Relaxed crystal structures

Li7Co(O2)8 (C2/m), relaxed in r2SCANh:
{"group": "C2/m", "cell": {"a": 9.495, "b": 5.686, "c": 7.741, "beta": 89.43}, "sites": [["Co", "2a", 0, 0, 0], ["Li", "2b", 0, 0.5, 0], ["Li", "2c", 0, 0, 0.5], ["Li", "2d", 0, 0.5, 0.5], ["Li", "8j", 0.245, 0.2495, 0.2431], ["O", "4i", 0.1922, 0, 0.0631], ["O", "4i", 0.71, 0, 0.0666], ["O", "4i", 0.2074, 0, 0.5612], ["O", "4i", 0.7004, 0, 0.5663], ["O", "8j", 0.9553, 0.2222, 0.1698], ["O", "8j", 0.9579, 0.2355, 0.6951]]}

Li6TiW(O2)8 (C2/m), relaxed in r2SCAN:
{"group": "C2/m", "cell": {"a": 9.658, "b": 5.957, "c": 7.635, "beta": 89.54}, "sites": [["Ti", "2a", 0, 0, 0], ["Li", "2b", 0, 0.5, 0], ["Li", "2c", 0, 0, 0.5], ["W", "2d", 0, 0.5, 0.5], ["Li", "8j", 0.2547, 0.2594, 0.2532], ["O", "4i", 0.1964, 0, 0.0693], ["O", "4i", 0.7086, 0, 0.0671], ["O", "4i", 0.2033, 0, 0.5724], ["O", "4i", 0.6945, 0, 0.5637], ["O", "8j", 0.9583, 0.2436, 0.1726], ["O", "8j", 0.955, 0.2602, 0.673]]}

Li6GaAl(O2)8 (C2/m), relaxed in r2SCAN:
{"group": "C2/m", "cell": {"a": 9.606, "b": 5.787, "c": 7.498, "beta": 88.89}, "sites": [["Al", "2a", 0, 0, 0], ["Li", "2b", 0, 0.5, 0], ["Li", "2c", 0, 0, 0.5], ["Ga", "2d", 0, 0.5, 0.5], ["Li", "8j", 0.2505, 0.2504, 0.2471], ["O", "4i", 0.1914, 0, 0.067], ["O", "4i", 0.7105, 0, 0.0667], ["O", "4i", 0.2085, 0, 0.5671], ["O", "4i", 0.6979, 0, 0.5704], ["O", "8j", 0.9562, 0.2358, 0.1724], ["O", "8j", 0.9544, 0.2532, 0.6786]]}
